Relaxed structures: PtY on amorphous Al2O3

The learned potential PET-MAD made the oxide and the electrode by melting and quenching. DFT then relaxed the atoms toward forces of 0.1 eV/Å.

A periodic stack of oxide and electrode (Al58O87Pt25Y25), relaxed in r2SCAN:
195
Lattice="10.5 0 0 0 10.5 0 0 0 27.2675" pbc="T T T"
O 0.822 6.739 0.321
O 4.45 10.104 0.427
O 8.766 2.264 0.471
Al 1.535 2.948 0.53
O 8.693 8.345 0.549
Al 8.551 10.137 0.498
O 6.407 6.58 0.592
O 3.309 2.488 0.741
O 9.036 5.852 0.662
Al 4.594 1.247 0.831
O 0.182 3.987 1.108
O 1.834 9.403 1.139
Al 5.037 5.7 1.291
O 1.018 1.407 1.488
Al 0.082 5.651 1.57
O 3.354 6.262 1.604
Al 7.588 7.402 1.583
O 8.196 0.317 2.106
Al 8.679 2.035 2.226
O 5.564 1.217 2.298
O 6.718 8.674 2.452
O 5.601 4.886 2.689
O 7.495 3.245 2.773
Al 1.933 9.43 2.887
O 0.841 6.12 3.077
Al 6.601 10.354 3.054
Al 2.615 6.401 3.215
O 7.65 6.589 3.163
Al 0.869 1.251 3.262
O 9.935 2.279 3.386
Al 6.076 2.417 3.482
Al 7.634 4.871 3.538
O 0.295 9.959 3.508
O 2.574 0.429 3.585
O 2.541 8.068 3.867
Al 6.451 7.794 4.103
O 9.295 4.77 4.186
O 3.172 5.073 4.236
O 7.014 1.16 4.348
Al 5.004 4.92 4.332
O 5.673 9.459 4.393
O 4.863 3.098 4.547
Al 10.454 6.014 4.678
O 5.107 6.713 4.743
Al 10.218 3.208 4.932
O 1.177 2.004 5.004
O 6.746 4.711 5.085
Al 10.392 9.409 5.128
Al 2.408 0.796 5.322
O 0.303 7.656 5.375
O 0.741 4.666 5.602
O 7.365 7.747 5.688
Al 2.227 8.153 5.733
O 8.826 2.658 5.944
Al 2.457 4.841 5.882
Al 5.072 10.015 5.935
O 4.028 0.965 6.025
Al 7.654 1.239 6.009
O 1.478 9.845 6.037
O 9.045 10.194 5.959
Al 4.718 2.61 6.27
O 2.776 6.54 6.337
Al 7.602 3.877 6.419
Al 4.499 7.044 6.419
O 3.94 8.724 6.362
O 6.438 2.55 6.732
Al 7.858 9.126 6.715
O 3.401 3.679 6.798
O 6.612 10.366 6.778
Al 7.327 6.654 7.179
O 8.299 5.209 7.316
O 5.622 6.447 7.604
O 8.121 8.007 8.013
Y 0.785 0.034 8.499
Y 2.525 3.441 9.029
Y 9.878 5.308 9.105
Pt 10.359 2.597 9.388
Y 5.133 5.846 9.886
Pt 5.192 2.997 9.957
Pt 2.119 6.079 9.969
Pt 3.009 0.848 10.127
Y 8.231 8.369 10.167
Pt 8.854 0.576 10.352
Pt 0.342 9.107 10.813
Y 5.791 0.263 10.943
Pt 7.888 5.867 11.105
Y 3.07 8.536 11.2
Y 7.875 3.101 11.275
Pt 0.991 4.2 11.671
Pt 5.852 7.963 11.686
Y 0.873 1.398 11.833
Y 3.901 3.052 12.373
Pt 3.283 5.8 12.486
Y 0.147 6.907 12.61
Pt 3.697 0.327 13.045
Y 8.825 10.222 13.157
Pt 6.424 1.532 13.284
Pt 8.923 4.771 13.424
Pt 1.358 9.381 13.431
Pt 8.038 7.615 13.61
Y 6.01 5.598 13.674
Y 5.812 9.269 14.443
Y 1.016 4.003 14.565
Pt 0.381 1.151 14.703
Y 2.966 7.384 14.841
Y 8.334 2.618 15.097
Pt 3.743 4.533 15.139
Y 4.803 1.94 15.65
Pt 2.806 10.268 15.654
Y 0.094 8.918 16.023
Y 8.516 5.948 16.068
Pt 0.857 6.196 16.339
Pt 5.377 6.953 16.272
Pt 6.838 0.293 16.65
Pt 6.222 4.295 16.558
Pt 9.416 0.736 17.199
Pt 10.027 3.751 17.151
Y 1.505 1.632 17.349
Y 4.585 9.411 17.649
Y 3.366 5.623 17.866
Pt 1.867 9.256 18.227
Y 7.525 2.563 18.508
Y 10.003 10.114 19.578
O 4.764 5.053 19.701
O 2.239 6.05 19.869
O 9.98 7.797 20.031
Al 1.287 7.596 20.078
O 7.573 4.136 20.238
Al 6.37 5.394 20.341
O 6.456 1.753 20.448
O 6.864 7.098 20.564
O 8.102 9.528 20.699
Al 3.512 5.395 20.874
Al 9.237 3.458 21.038
Al 8.527 7.817 20.971
Al 6.91 0.198 21.136
Al 5.59 7.988 21.571
O 5.325 9.759 21.551
Al 6.469 3.055 21.714
O 10.341 4.591 21.746
O 4.125 6.946 21.663
O 1.481 7.852 21.917
O 2.897 4.247 22.125
O 5.946 4.801 22.099
O 8.111 3.033 22.448
O 9.054 7.502 22.665
O 7.086 0.601 22.816
O 5.044 2.269 22.825
Al 1.183 4.6 22.781
Al 4.875 0.416 22.896
Al 2.844 7.148 22.95
O 6.414 7.566 23.07
O 3.046 0.793 23.242
Al 3.145 2.732 23.29
Al 0.235 7.579 23.31
Al 5.819 5.912 23.474
Al 8.124 1.757 23.608
O 1.412 6.179 23.647
O 1.397 3.091 23.734
O 3.305 8.599 23.931
O 0.544 9.315 24.007
O 4.214 6.23 24.146
Al 7.972 7.535 24.159
Al 2.232 9.99 24.212
O 9.655 1.259 24.369
O 5.259 0.287 24.649
O 8.058 9.315 24.698
O 7.019 5.955 24.823
Al 5.372 2.055 24.855
O 7.108 2.33 24.924
O 3.914 3.056 24.914
Al 9.679 10.034 24.923
Al 0.249 2.628 24.998
O 9.576 7.302 25.133
Al 4.313 7.685 25.117
Al 6.506 9.818 25.495
O 9.841 3.934 25.603
O 5.777 8.293 25.702
O 2.225 10.137 25.989
O 1.122 1.956 26.358
Al 6.572 5.468 26.455
O 3.243 7.553 26.521
Al 3.874 3.539 26.628
Al 7.255 2.238 26.72
O 10.01 10.211 26.696
O 7.261 0.322 26.76
O 5.415 2.209 26.773
O 7.413 4.051 26.933
O 2.333 4.456 26.891
O 4.881 4.967 26.923
Al 9.736 7.201 26.855
Al 9.194 4.015 27.193
Al 3.117 9.194 27.211
Al 1.081 0.363 27.26
Al 2.454 6.159 27.254

A periodic stack of oxide and electrode (Al58O87Pt25Y25), relaxed in r2SCAN:
195
Lattice="10.5 0 0 0 10.5 0 0 0 26.7635" pbc="T T T"
O 7.112 2.231 0.221
O 2.131 9.518 0.248
O 2.337 1.47 0.41
O 6.737 7.251 0.394
Al 1.989 7.654 0.56
Al 0.253 9.702 0.641
Al 8.216 0.896 0.651
O 3.899 7.589 0.859
O 5.032 3.326 1.061
Al 6.826 3.936 1.091
O 0.178 2.84 1.202
Al 1.24 4.371 1.276
O 0.295 8.071 1.413
O 1.831 6.223 1.632
Al 2.469 0.321 1.798
O 10.156 5.035 1.958
O 0.76 0.122 2.203
O 6.322 5.349 2.204
Al 7.022 6.952 2.173
O 8.522 0.541 2.276
Al 9.537 3.422 2.393
Al 3.938 3.106 2.464
O 7.792 3.514 2.525
Al 10.376 6.708 2.49
Al 4.258 8.009 2.541
O 2.487 4.082 2.602
O 3.486 1.45 2.87
O 5.989 8.22 2.936
O 3.455 9.529 2.868
O 8.598 6.956 3.032
Al 2.403 5.735 3.225
Al 9.922 0.618 3.304
O 3.865 6.611 3.6
O 9.873 2.419 3.815
Al 6.601 4.269 3.776
O 4.889 3.635 3.902
O 0.901 6.24 3.992
Al 3.938 0.271 4.108
O 5.729 0.253 4.554
Al 6.229 9.033 4.572
O 9.896 10.125 4.677
O 6.548 5.859 4.77
Al 8.204 6.65 4.852
O 7.215 2.97 5.025
O 9.119 4.905 4.993
Al 4.84 6.445 5.139
Al 8.982 3.124 5.196
O 7.686 8.415 5.21
O 2.355 3.012 5.287
Al 3.961 3.564 5.486
Al 0.118 5.783 5.516
O 4.944 8.198 5.487
Al 6.32 1.591 5.716
O 3.22 10.48 5.671
O 9.674 7.224 5.807
Al 9.32 8.991 5.789
O 4.071 5.212 6.108
O 4.75 2.186 6.337
O 2.42 7.608 6.318
O 9.886 2.36 6.525
Al 1.139 2.96 6.533
Al 3.557 8.899 6.565
O 0.922 4.768 6.679
O 7.35 1.021 6.992
Al 3.498 1.07 7.172
O 9.427 9.716 7.377
Al 9.086 1.013 7.601
O 1.956 1.878 7.666
Y 2.401 6.137 7.723
Pt 3.876 9.802 8.826
Y 6.376 0.684 9.094
Y 9.489 8.776 9.434
Y 1.633 0.969 9.702
Y 5.718 7.433 9.732
Pt 8.169 6.075 9.777
Pt 0.415 6.232 10.028
Pt 9.191 0.993 10.063
Pt 3.053 7.546 10.129
Pt 4.188 1.946 10.483
Y 9.569 3.698 10.541
Y 2.678 4.545 11.017
Pt 7.143 9.35 11.171
Y 6.073 3.994 11.344
Y 4.31 10.002 12.003
Pt 0.048 10.242 12.065
Pt 4.539 6.192 12.238
Y 1.4 7.617 12.332
Y 7.717 6.738 12.461
Pt 0.5 4.786 12.78
Y 7.786 1.108 12.895
Pt 4.176 2.535 13.141
Pt 8.415 3.795 13.133
Y 1.346 1.768 13.493
Pt 6.611 9.379 14.051
Pt 2.274 9.648 14.195
Y 2.766 4.736 14.442
Y 4.526 7.602 14.679
Y 9.692 9.247 14.707
Pt 9.6 2.137 15.078
Y 6.275 3.953 15.051
Pt 7.369 6.857 15.217
Pt 1.445 7.134 15.163
Y 4.509 0.691 15.48
Y 9.738 5.137 15.497
Pt 7.226 1.146 16.039
Pt 3.842 3.367 16.633
Pt 9.646 0.083 17.128
Pt 9.622 7.587 17.085
Pt 1.505 5.251 17.216
Y 7.061 9.002 17.239
Pt 4.313 8.628 17.293
Y 1.545 8.975 17.328
Pt 8.919 2.905 17.573
Y 1.245 2.444 17.658
Pt 7.173 6.074 17.802
Y 4.351 5.725 18.157
Y 6.181 2.579 18.353
Y 9.461 5.196 19.042
Al 3.741 10.223 19.082
O 1.992 9.977 19.34
O 4.63 1.278 19.626
O 7.084 9.09 19.604
O 7.395 1.076 19.736
O 2.036 2.265 19.825
O 4.881 3.943 19.953
Al 7.039 7.296 19.966
Al 8.618 10.06 19.956
Al 8.858 2.26 20.122
O 9.98 0.855 20.165
Al 3.7 2.65 20.434
Al 5.995 0.18 20.502
O 5.32 6.681 20.516
O 4.617 9.497 20.492
Al 0.693 10.123 20.482
O 9.952 8.812 20.606
O 9.981 3.739 20.657
Al 1.107 3.203 21.001
O 7.434 4.761 21.125
Al 5.733 4.998 21.08
O 2.43 4.321 21.24
Al 4.297 7.958 21.236
O 2.628 7.729 21.483
O 7.696 7.39 21.762
O 8.154 10.017 21.775
O 8.378 2.288 21.953
O 6.004 0.962 22.064
Al 9.068 8.518 22.21
O 1.167 10.164 22.226
O 3.91 2.493 22.292
Al 8.442 4.001 22.32
O 0.871 2.441 22.641
Al 3.367 4.149 22.663
O 4.958 4.958 22.737
Al 1.612 8.447 22.658
Al 7.727 0.871 22.83
O 5.166 8.25 22.809
O 0.017 7.813 23.189
O 9.794 4.646 23.308
Al 6.796 7.688 23.279
Al 0.559 0.861 23.406
Al 5.024 1.559 23.421
Al 0.664 3.714 23.846
O 9.358 0.533 23.869
O 7.461 4.067 23.907
O 2.244 4.55 23.972
O 8.078 8.65 24.03
Al 4.107 9.035 23.983
O 2.499 8.544 24.135
O 3.932 0.291 24.18
O 6.577 0.809 24.344
Al 5.802 4.715 24.335
O 6.58 6.448 24.556
O 5.082 3.029 24.794
O 1.429 1.109 24.934
Al 0.109 7.367 24.945
Al 8.887 4.383 24.978
Al 8.907 9.865 25.135
O 10.246 3.225 25.304
O 9.337 6.19 25.395
O 5.171 8.708 25.39
Al 2.663 5.298 25.538
O 4.407 5.715 25.555
Al 6.029 10.254 25.647
Al 2.906 0.464 25.785
O 1.6 6.751 25.789
O 10.194 8.852 25.798
Al 7.706 6.443 25.938
Al 5.069 7.198 26.334
Al 0.681 2.053 26.436
Al 5.393 2.302 26.412
O 7.603 4.731 26.432
O 7.599 10.043 26.403
O 4.751 0.666 26.513
O 2.014 4.078 26.539
O 9.873 0.669 26.656

A periodic stack of oxide and electrode (Al58O87Pt25Y25), relaxed in r2SCAN:
195
Lattice="10.5 0 0 0 10.5 0 0 0 27.0317" pbc="T T T"
O 8.42 8.376 0.215
O 6.237 0.024 0.452
O 0.532 0.493 0.525
O 5.845 7.419 0.6
O 8.36 1.83 0.673
Al 6.743 8.861 0.937
Al 6.516 5.856 1.001
Al 9.434 7.122 1.049
Al 3.392 5.965 1.377
Al 2.216 1.334 1.494
Al 9.924 1.493 1.49
O 4.964 5.023 1.542
Al 1.908 8.65 1.65
Al 7.195 0.912 1.888
O 8.024 6.413 1.917
O 0.442 7.581 1.933
O 6.107 2.238 2.145
O 3.312 2.669 2.06
O 0.84 2.309 2.264
O 2.116 5.13 2.328
O 3.212 7.568 2.297
O 2.197 10.244 2.439
Al 4.903 3.401 2.513
O 6.938 9.601 2.585
O 8.889 0.842 2.804
Al 0.99 6.248 3.154
Al 2.26 3.428 3.326
O 9.921 5.55 3.559
Al 8.17 6.021 3.662
O 7.017 4.72 3.924
O 4.086 3.949 4.022
Al 3.484 7.75 4.147
Al 2.045 0.126 4.191
Al 6.762 8.876 4.195
O 5.304 7.862 4.32
Al 9.563 1.112 4.379
O 2.574 1.785 4.447
O 1.686 7.297 4.4
O 7.997 7.611 4.458
O 1.405 4.377 4.676
O 0.411 0.036 4.811
O 9.633 2.773 4.789
O 3.156 9.433 4.899
Al 10.081 4.428 4.976
O 5.494 1.895 5.474
Al 4.295 4.749 5.538
O 3.757 6.428 5.51
Al 7.19 4.309 5.625
Al 3.811 1.979 5.695
O 6.694 9.819 5.679
O 8.673 5.457 5.754
O 8.746 0.664 5.913
Al 5.301 7.198 6.026
O 10.126 8.214 5.959
Al 1.25 7.503 6.131
Al 8.583 7.293 6.217
Al 6.859 1.094 6.259
Al 1.67 4.41 6.443
O 5.779 5.126 6.399
O 7.649 2.835 6.468
Al 10.089 9.995 6.498
O 3.274 3.619 6.571
Al 3.42 9.615 6.706
Al 9.415 2.486 6.82
O 0.014 3.944 6.77
O 6.872 7.326 6.852
O 3.442 0.85 7.016
O 1.35 6.02 7.059
O 4.803 8.608 7.083
O 2.019 8.676 7.199
Al 6.574 9.086 7.526
O 6.667 0.395 7.987
Pt 0.459 1.049 8.271
Y 10.319 5.476 8.747
Y 3.149 2.339 8.818
Y 6.582 5.838 8.792
Pt 8.842 8.201 8.797
Pt 8.357 3.506 9.198
Y 1.045 8.977 9.194
Y 8.57 0.641 9.343
Pt 0.581 3.076 9.987
Pt 5.826 3.116 9.963
Y 5.498 0.293 10.113
Pt 6.429 8.246 10.263
Pt 2.818 0.271 10.662
Pt 4.614 5.314 11.005
Pt 8.471 6.557 11.018
Pt 0.584 6.941 11.242
Y 3.705 8.032 11.383
Y 2.003 4.664 11.805
Y 8.668 3.974 11.935
Pt 7.722 1.196 11.975
Pt 1.146 9.4 12.262
Y 8.747 9.115 12.437
Y 0.563 1.583 12.465
Y 5.13 2.75 12.612
Y 6.332 6.511 12.88
Pt 5.87 9.629 12.912
Pt 2.528 2.988 14.015
Y 3.33 0.048 14.174
Y 1.244 7.423 14.186
Pt 10.17 3.738 14.373
Pt 6.987 3.969 14.434
Pt 4.181 7.711 14.43
Pt 0.418 10.459 14.831
Y 8.392 1.392 14.868
Pt 5.608 1.452 15.322
Y 4.325 4.808 15.275
Pt 8.873 8.734 15.267
Y 8.688 5.817 15.757
Y 6.263 9.125 15.805
Pt 1.602 5.064 15.879
Y 1.124 2.328 16.469
Pt 0.262 7.437 16.781
Pt 2.2 10.169 16.936
Pt 8.868 3.286 17.144
Y 3.09 7.49 17.186
Pt 3.532 3.776 17.728
Y 4.351 1.089 17.838
Y 10.007 9.945 17.869
Y 6.25 4.205 18.381
Y 0.846 5.44 18.611
Al 8.492 2.23 19.269
O 2.503 6.75 19.251
O 8.706 0.495 19.535
Al 7.411 9.751 19.597
O 6.769 2.604 19.929
O 0.078 8.999 19.983
O 6.932 5.558 20.139
O 9.809 6.116 20.153
O 4.273 1.008 20.382
O 4.971 8.009 20.507
O 9.322 3.286 20.622
Al 8.558 4.947 20.598
Al 3.211 7.558 20.571
O 1.175 1.448 20.736
O 7.907 8.193 20.699
Al 9.652 7.765 20.804
Al 6.482 7.128 20.872
O 2.792 9.27 20.874
Al 1.145 10.047 20.881
O 6.361 10.428 20.867
Al 5.906 1.632 21.089
Al 2.895 1.867 21.06
O 3.243 3.52 21.089
Al 4.649 9.751 21.05
Al 0.27 2.862 21.538
O 0.989 4.565 22.037
O 3.198 6.513 22.012
Al 2.81 4.746 22.166
O 8.616 5.332 22.371
O 10.375 7.411 22.502
O 0.506 9.944 22.544
O 6.091 6.74 22.64
O 2.779 1.123 22.701
O 5.492 2.072 22.789
O 4.769 9.804 22.818
Al 10.316 5.668 22.86
O 0.191 2.274 23.194
Al 4.439 6.459 23.33
Al 1.271 0.707 23.525
Al 7.347 5.813 23.527
Al 4.301 0.913 23.616
O 4.005 4.757 23.555
Al 0.619 8.522 23.769
Al 5.256 3.379 24.156
O 6.585 4.473 24.215
Al 5.386 9.103 24.336
O 10.393 4.973 24.49
O 4.253 7.684 24.626
O 1.904 9.611 24.554
O 3.819 2.407 24.654
O 1.442 7.049 24.69
O 7.02 8.943 24.726
Al 0.094 3.092 24.812
O 8.287 6.573 24.86
O 4.732 0.025 25.14
O 1.097 1.381 25.225
O 10.03 9.084 25.155
Al 8.427 8.326 25.437
O 9.033 3.317 25.624
Al 2.735 7.829 25.648
Al 2.544 2.35 25.801
O 1.523 3.793 25.847
Al 8.881 5.146 25.82
O 6.029 2.426 25.929
Al 1.169 5.624 25.858
Al 0.916 10.086 26.064
Al 5.105 1.016 26.541
Al 7.563 2.965 26.606
O 2.689 6.285 26.759
O 10.121 5.974 26.857
O 2.044 8.891 26.939
O 3.279 1.295 27.017
O 7.461 4.751 26.96

A periodic stack of oxide and electrode (Al58O87Pt25Y25), relaxed in r2SCAN:
195
Lattice="10.5 0 0 0 10.5 0 0 0 26.7833" pbc="T T T"
O 9.081 5.456 0.034
O 8.105 2.868 0.076
O 8.398 0.2 0.389
O 5.418 2.97 0.401
Al 7.849 6.698 0.539
Al 5.168 4.85 0.622
O 6.013 6.435 0.627
O 3.643 8.31 0.689
O 3.414 4.881 1.016
Al 5.518 8.176 1.033
O 4.412 0.509 1.244
O 0.878 6.154 1.35
O 7.437 8.401 1.256
Al 6.893 2.823 1.357
Al 2.212 7.435 1.441
Al 2.771 10.067 1.419
Al 0.624 1.938 1.567
O 1.526 3.319 2.014
Al 8.599 0.528 2.091
O 6.502 4.365 2.134
O 1.932 0.92 2.18
O 8.594 6.446 2.217
O 6.938 1.291 2.31
O 1.626 8.898 2.303
Al 2.317 4.824 2.49
O 5.357 9.085 2.604
O 9.75 1.752 2.68
O 9.411 9.593 2.665
Al 5.394 0.4 2.782
Al 10.268 6.111 2.77
Al 8.424 8.165 2.757
O 2.878 6.556 2.869
Al 2.593 2.22 3.288
O 3.425 3.827 3.569
O 4.124 1.276 3.717
Al 6.625 5.249 3.669
O 0.811 5.117 3.773
O 5.53 6.601 3.754
O 9.988 7.507 3.895
Al 0.404 9.173 3.856
Al 5.813 8.543 4.238
Al 3.854 6.735 4.283
O 7.527 8.114 4.3
Al 10.098 1.714 4.59
O 1.391 2.087 4.611
O 6.075 10.43 4.583
O 8.126 5.387 4.762
O 8.268 2.278 4.885
O 10.164 10.468 4.925
O 5.974 4.136 4.963
O 4.244 8.253 5.082
Al 4.199 4.024 5.172
Al 8.691 7.077 5.21
O 1.461 8.719 5.281
Al 4.55 1.094 5.433
Al 1.369 5.264 5.419
O 3.215 5.542 5.455
Al 7.236 0.947 5.59
Al 7.65 3.815 5.684
O 3.6 2.626 6.035
Al 3.002 8.977 6.125
O 3.572 0.069 6.409
O 5.921 1.75 6.384
Al 1.824 2.255 6.447
O 10.344 1.872 6.537
O 1.168 3.959 6.562
O 0.775 6.398 6.555
O 9.222 7.955 6.568
O 8.162 0.059 6.701
Al 9.94 0.123 6.82
Al 0.545 8.111 6.918
O 8.466 3.795 7.214
Al 10.196 3.378 7.621
O 2.475 8.103 7.574
Y 2.236 5.778 8.212
Y 7.72 9.004 8.164
Y 4.581 1.889 8.281
Pt 6.812 6.398 8.492
Pt 1.853 1.771 8.964
Pt 4.702 4.649 9.03
Pt 10.265 9.364 9.089
Y 7.539 3.881 9.406
Y 2.546 9.489 9.412
Pt 5.379 9.88 9.535
Pt 0.169 4.128 9.844
Y 9.383 6.617 10.033
Pt 6.835 1.441 10.407
Y 5.26 7.21 10.621
Y 9.702 1.33 10.691
Y 2.863 3.633 11.019
Pt 1.748 6.392 10.987
Pt 8.114 8.875 11.259
Pt 5.646 4.582 11.667
Pt 1.831 0.942 11.774
Pt 9.083 4.109 12.03
Y 4.703 0.238 12.116
Y 0.408 8.809 12.12
Pt 3.14 8.369 12.286
Y 6.984 2.611 13.113
Pt 5.949 8.415 13.108
Y 7.673 6.261 13.32
Pt 10.058 1.715 13.558
Y 0.646 5.343 13.568
Pt 2.428 3.03 13.796
Y 4.198 5.913 13.776
Y 8.266 9.908 14.008
Y 2.199 0.186 14.516
Pt 9.912 7.707 14.662
Pt 5.686 0.554 14.905
Pt 8.834 3.917 14.918
Pt 4.158 8.59 15.175
Pt 6.412 4.813 15.626
Y 4.256 2.866 15.883
Pt 2.507 5.252 15.927
Y 0.613 2.923 16.081
Pt 10.136 0.05 16.158
Y 1.567 7.894 16.399
Y 7.717 1.603 16.481
Pt 7.066 9.143 16.778
Y 8.793 6.117 16.858
Y 5.071 6.747 17
Pt 2.118 0.875 17.121
Y 4.501 10.16 17.552
Y 9.206 9.44 18.574
O 9.612 5.429 18.835
Al 0.205 6.893 19.475
O 3.274 0.128 19.826
O 0.232 0.095 19.876
O 8.136 1.214 20.134
Al 9.296 4.265 20.06
O 1.65 8.026 20.218
Al 1.741 9.788 20.238
O 7.57 3.803 20.314
O 9.324 7.871 20.3
O 10.476 2.989 20.455
Al 9.793 1.321 20.647
O 1.222 5.626 20.572
O 5.181 2.503 20.745
Al 3.752 1.432 20.869
Al 6.925 2.215 20.908
O 2.82 2.955 21.247
Al 1.35 3.945 21.195
O 6.695 6.875 21.157
Al 7.344 5.224 21.378
Al 2.306 6.867 21.472
O 9.115 5.199 21.599
Al 8.141 7.951 21.596
O 3.727 5.583 21.739
Al 4.375 3.862 21.813
O 3.855 8.029 21.819
Al 5.111 6.769 22.094
O 1.857 10.145 22.062
O 7.567 9.428 22.223
O 5.981 4.692 22.302
O 4.281 0.562 22.41
O 9.709 0.868 22.401
Al 3.453 9.517 22.639
O 6.857 1.629 22.694
O 0.833 4.346 22.809
Al 10.196 5.92 22.935
O 1.174 7.153 22.993
Al 8.072 0.33 23.05
O 8.666 7.07 23.093
Al 0.731 0.458 23.183
O 4.617 3.211 23.536
Al 5.227 1.548 23.552
O 5.722 6.704 23.78
O 1.296 1.893 24.101
Al 5.515 4.794 24.166
Al 0.479 3.564 24.337
Al 7.447 6.753 24.335
O 3.255 8.886 24.296
Al 1.485 8.262 24.475
O 9.902 5.282 24.588
O 0.755 9.906 24.56
O 8.117 0.188 24.827
O 9.399 2.811 24.796
O 7.189 4.975 24.845
O 4.842 0.765 25.128
Al 8.6 4.213 25.6
O 4.481 4.823 25.613
Al 1.603 1.061 25.67
O 7.957 7.7 25.726
Al 4.1 9.528 25.743
O 1.319 4.414 25.759
O 1.191 7.344 25.918
Al 8.95 1.458 25.973
O 2.875 2.357 26.25
Al 2.954 4.12 26.247
Al 0.288 5.863 26.22
Al 7.563 9.431 26.199
O 5.758 9.144 26.287
O 2.606 10.32 26.425
O 0.193 1.455 26.706
Al 4.416 1.63 26.651

A periodic stack of oxide and electrode (Al58O87Pt25Y25), relaxed in r2SCAN:
195
Lattice="10.5 0 0 0 10.5 0 0 0 26.1224" pbc="T T T"
Al 10.121 3.254 0.492
O 7.069 5.579 0.629
O 2.131 5.643 0.679
Al 0.476 6.216 0.749
O 4.601 1.528 1.009
O 9.333 1.774 1.194
O 6.964 0.062 1.288
O 1.366 3.03 1.26
O 6.739 3.102 1.309
Al 5.197 10.193 1.346
O 2.76 9.437 1.383
O 4.177 4.379 1.451
O 10.08 4.819 1.451
Al 10.141 0.194 1.603
Al 7.637 1.634 1.713
Al 7.52 8.8 1.653
O 5.737 8.468 1.865
Al 5.106 2.992 2.046
O 0.549 7.552 1.959
Al 2.938 5.332 2.252
O 1.036 0.809 2.444
Al 7.21 5.721 2.393
O 9.156 9.457 2.42
Al 2.082 8.232 2.494
O 8.04 7.286 2.603
O 3.303 7.015 2.714
Al 2.725 0.217 2.864
Al 1.399 2.621 2.994
O 4.529 10.447 3.036
Al 4.992 7.469 3.11
Al 9.793 4.541 3.221
Al 9.65 7.781 3.189
O 8.061 4.438 3.283
O 5.71 5.881 3.33
O 7.722 1.702 3.425
O 2.917 1.895 3.539
O 2.173 4.523 3.582
O 5.542 3.223 3.754
O 10.085 6.093 3.863
O 1.955 9.371 3.859
O 10.491 3.105 3.97
Al 7.321 3.264 4.442
O 5.048 8.349 4.624
Al 5.214 10.124 4.676
Al 5.115 4.647 4.828
Al 8.229 0.796 4.865
O 10.215 8.252 4.88
O 9.987 0.483 5.205
Al 0.725 9.673 5.173
O 6.82 10.399 5.216
Al 3.207 2.01 5.285
Al 2.502 4.958 5.336
O 3.966 5.999 5.304
Al 10.245 6.555 5.535
O 8.388 2.416 5.639
O 3.941 0.43 5.668
O 3.741 3.644 5.671
O 6.649 4.507 5.678
Al 10.3 2.29 5.84
O 1.627 2.203 6.015
Al 4.772 7.358 6.069
O 1.165 5.713 6.173
O 8.982 6.064 6.591
O 1.512 9.818 6.719
O 6.167 6.919 7.017
Al 7.318 5.536 7.071
O 3.969 8.413 7.165
Al 3.258 10.029 7.223
Pt 9.661 2.748 8.241
Y 2.288 2.55 8.339
Y 10.414 10.453 8.276
Y 10.41 5.481 8.358
Y 6.779 1.678 8.671
Y 5.605 8.336 8.78
Pt 4.213 0.579 9.221
Pt 7.756 4.379 9.259
Pt 10.2 7.976 9.611
Pt 7.932 9.655 9.659
Pt 4.756 3.376 9.931
Pt 2.356 4.772 9.97
Pt 1.665 0.417 10.308
Pt 4.782 6.136 10.594
Y 2.381 7.886 10.592
Y 0.077 2.987 10.985
Y 8.012 6.72 10.958
Pt 0.334 6.093 11.609
Y 9.94 9.79 11.776
Y 6.26 0.086 11.881
Y 6.573 3.792 11.932
Y 3.395 1.922 11.983
Pt 8.548 1.669 12.471
Pt 3.53 9.78 12.717
Y 2.608 5.168 12.853
Y 5.091 7.436 13.097
Pt 7.773 8.525 13.192
Pt 1.246 2.93 13.671
Pt 7.574 5.858 13.698
Pt 6.312 2.111 14.256
Y 10.406 7.133 14.306
Y 9.054 3.554 14.469
Y 1.522 0.289 14.648
Y 8.493 0.04 14.919
Pt 3.251 6.509 15.344
Y 4.831 10.3 15.326
Y 5.69 4.964 15.498
Pt 6.557 7.765 15.666
Y 2.428 3.934 16.202
Pt 4.886 2.41 16.448
Pt 10.264 1.75 16.474
Pt 2.518 8.879 16.553
Pt 0.679 6.889 16.841
Pt 9.963 4.449 17.025
Pt 2.401 1.05 17.198
Pt 7.587 9.69 17.384
Y 7.668 2.008 17.611
Y 8.315 6.794 17.588
Y 4.663 7.808 17.927
Y 0.127 9.73 18.223
Al 1.058 2.805 18.442
O 2.193 4.219 18.501
O 7.491 4.919 19.185
Al 9.155 4.296 19.314
O 6.719 7.415 19.357
O 4.448 5.835 19.573
Al 2.717 5.359 19.677
O 9.592 8.183 19.84
O 4.135 8.88 19.83
O 8.179 2.269 19.864
O 0.075 3.132 19.935
Al 7.818 8.745 19.9
Al 6.201 5.818 19.95
O 1.933 6.95 20.104
O 6.752 10.181 20.191
O 0.334 0.426 20.306
O 9.946 5.415 20.617
Al 0.187 7.047 20.662
Al 5.076 10.07 20.718
Al 9.701 1.692 20.79
O 5.279 1.366 21.039
Al 7.075 1.367 20.95
Al 3.177 8.005 21.035
O 2.121 4.625 21.317
Al 0.397 4.151 21.535
Al 1.535 0.343 21.597
O 1.948 9.101 21.644
O 2.62 1.635 21.667
O 8.535 0.606 21.761
O 6.439 5.659 21.769
O 7.703 8.354 21.765
O 10.235 2.626 22.24
Al 4.16 1.987 22.252
O 3.696 6.819 22.297
O 4.632 9.432 22.28
O 7.096 2.69 22.526
O 4.494 3.766 22.485
O 0.334 7.241 22.503
Al 3.26 5.078 22.551
Al 6.924 7.11 22.7
Al 8.35 9.673 22.74
Al 6.193 4.207 22.832
Al 1.076 8.755 23.179
O 0.908 0.058 23.273
O 10.372 4.752 23.299
Al 9.841 6.349 23.723
O 6.996 10.33 23.733
O 4.603 1.137 23.784
O 9.584 8.995 23.792
Al 5.287 9.836 23.843
Al 7.443 1.543 23.876
Al 9.808 3.152 23.899
O 8.104 6.619 23.906
O 5.736 7.759 23.931
Al 3.874 7.142 24.138
O 2.986 5.501 24.219
O 9.129 1.44 24.29
O 6.297 4.857 24.472
O 2.508 8.445 24.459
Al 0.222 0.694 24.752
O 6.517 2.335 25.137
O 0.59 2.618 25.088
Al 4.822 1.908 25.355
O 3.561 3.204 25.364
O 8.878 3.797 25.395
Al 6.524 6.677 25.385
O 10.312 6.965 25.411
Al 9.326 8.515 25.449
O 2.036 0.68 25.57
O 4.669 9.86 25.634
O 4.642 6.544 25.73
Al 2.888 9.659 25.737
Al 7.144 3.979 25.838
Al 3.626 5.035 25.835
Al 2.13 2.383 25.943
O 7.743 8.176 26.101
O 10.231 9.973 26.08
